Relaxed structures: Fm-3m AcH2(111) on Fm-3m MgO(100)

3 cells of AcH2(111) on 5 of MgO(100), with [10-1] along [001]; the film is strained by +0.3% and −3.5% in the plane and +1.0% along its normal. The learned potential PET-MAD placed the film on the substrate, for up to three pairs of terminations. DFT then relaxed up to 6 Å on each side of the interface, with the rest of the substrate held and the rest of the film rigid, and the same atoms of each slab alone.

The interface (12 Ac, 24 H, 45 Mg and 45 O atoms), relaxed in r2SCAN+rVV10:
126
Lattice="2.9591 2.9591 0 -8.8772 5.9181 0 0 0 44.8" pbc="T T F"
O -1.482 1.479 6.911
O 1.477 1.479 6.911
Mg -2.962 2.959 6.927
Mg -0.003 2.959 6.927
Mg 2.956 2.959 6.927
O -4.441 4.438 6.911
O -1.482 4.438 6.911
Mg -5.921 5.918 6.927
Mg -2.962 5.918 6.927
O -4.441 7.397 6.911
Mg -1.482 1.479 9.015
Mg 1.477 1.479 9.015
O -2.962 2.958 9.034
O -0.003 2.958 9.034
O 2.956 2.958 9.034
Mg -4.441 4.439 9.015
Mg -1.482 4.439 9.015
O -5.921 5.918 9.034
O -2.962 5.918 9.034
Mg -4.441 7.397 9.015
O -1.481 1.479 11.127
O 1.478 1.479 11.127
Mg -2.961 2.959 11.11
Mg -0.002 2.959 11.11
Mg 2.957 2.959 11.11
O -4.44 4.438 11.127
O -1.481 4.438 11.127
Mg -5.92 5.918 11.11
Mg -2.961 5.918 11.11
O -4.44 7.397 11.127
O 0 0 13.21
Mg -1.479 1.479 13.21
Mg 1.48 1.48 13.21
O -2.959 2.959 13.21
O 0 2.959 13.21
Mg -4.439 4.439 13.21
Mg -1.479 4.439 13.21
O -5.918 5.918 13.21
O -2.959 5.918 13.21
Mg -4.439 7.398 13.21
Mg 0 0 15.302
O -1.479 1.479 15.302
O 1.48 1.48 15.302
Mg -2.959 2.959 15.302
Mg 0 2.959 15.302
O -4.439 4.439 15.302
O -1.479 4.439 15.302
Mg -5.918 5.918 15.302
Mg -2.959 5.918 15.302
O -4.439 7.398 15.302
O 0 0 17.395
Mg -1.479 1.479 17.395
Mg 1.48 1.48 17.395
O -2.959 2.959 17.395
O 0 2.959 17.395
Mg -4.439 4.439 17.395
Mg -1.479 4.439 17.395
O -5.918 5.918 17.395
O -2.959 5.918 17.395
Mg -4.439 7.398 17.395
O -1.483 1.483 19.474
Mg -2.972 2.972 19.499
Mg -0.001 2.961 19.474
O -4.44 4.44 19.522
O -1.489 4.448 19.501
Mg -5.906 5.905 19.513
Mg -2.961 5.92 19.519
O -7.386 7.386 19.483
O -4.426 7.385 19.515
Mg -5.905 8.864 19.483
Mg -1.487 1.487 21.533
O 0.004 2.955 21.523
O -2.976 2.976 21.608
Mg -1.487 4.445 21.609
Mg -7.378 7.378 21.56
O -5.904 8.863 21.55
Mg -4.446 4.446 21.68
O -5.906 5.906 21.652
O -2.956 5.914 21.692
Mg -4.42 7.379 21.664
Mg -0.035 0.035 23.568
O -1.468 1.469 23.575
Mg 0.027 2.933 23.551
O 1.451 1.508 23.669
Mg -2.914 2.914 23.706
O -1.41 4.369 23.73
O -4.484 7.442 23.814
O -4.428 4.427 23.908
Mg -2.921 5.879 23.873
Mg -5.964 5.963 23.851
H -2.449 5.404 25.95
H -6.174 6.168 25.952
H -1.271 1.259 26.298
Ac -4.546 4.541 26.932
Ac -0.674 3.622 26.954
Ac -5.508 8.459 26.972
H 1.041 1.909 27.725
H -2.907 2.898 27.774
H -3.851 6.805 27.757
H -0.576 3.522 29.41
H -4.527 4.515 29.441
H -5.525 8.472 29.403
Ac 1.086 1.859 30.31
Ac -2.865 2.851 30.309
Ac -3.847 6.793 30.295
H -1.187 1.171 31.203
H -2.173 5.116 31.203
H -6.119 6.103 31.203
H 1.087 1.856 32.872
H -2.858 2.842 32.872
H -3.845 6.788 32.872
Ac -1.189 1.175 33.718
Ac -2.175 5.121 33.718
Ac -6.12 6.107 33.718
H -0.511 3.462 34.615
H -4.457 4.448 34.615
H -5.443 8.394 34.615
H -1.194 1.173 36.252
H -2.18 5.118 36.252
H -6.126 6.104 36.252
Ac -0.51 3.454 37.091
Ac -4.456 4.441 37.091
Ac -5.442 8.386 37.091
H 1.149 1.799 37.885
H -2.796 2.785 37.885
H -3.783 6.73 37.885

The strained slab of Fm-3m AcH2(111) alone (12 Ac and 24 H atoms), relaxed in r2SCAN+rVV10:
36
Lattice="2.9591 2.9591 0 -8.8772 5.9181 0 0 0 25.6" pbc="T T F"
H -1.27 1.254 6.757
H -2.256 5.199 6.757
H -6.201 6.186 6.757
Ac -0.59 3.535 7.744
Ac -4.536 4.521 7.744
Ac -5.522 8.466 7.744
H 1.078 1.866 8.521
H -2.868 2.853 8.521
H -3.854 6.798 8.521
H -0.57 3.51 10.181
H -4.515 4.496 10.181
H -5.502 8.442 10.181
Ac 1.096 1.843 11.071
Ac -2.849 2.829 11.071
Ac -3.836 6.775 11.071
H -1.177 1.155 11.968
H -2.163 5.101 11.968
H -6.109 6.087 11.968
H 1.097 1.84 13.637
H -2.848 2.827 13.637
H -3.834 6.772 13.637
Ac -1.178 1.16 14.483
Ac -2.165 5.105 14.483
Ac -6.11 6.092 14.483
H -0.501 3.446 15.38
H -4.446 4.433 15.38
H -5.433 8.378 15.38
H -1.184 1.157 17.017
H -2.17 5.102 17.017
H -6.115 6.089 17.017
Ac -0.5 3.439 17.855
Ac -4.445 4.425 17.855
Ac -5.432 8.37 17.855
H 1.16 1.783 18.649
H -2.786 2.769 18.649
H -3.772 6.715 18.649
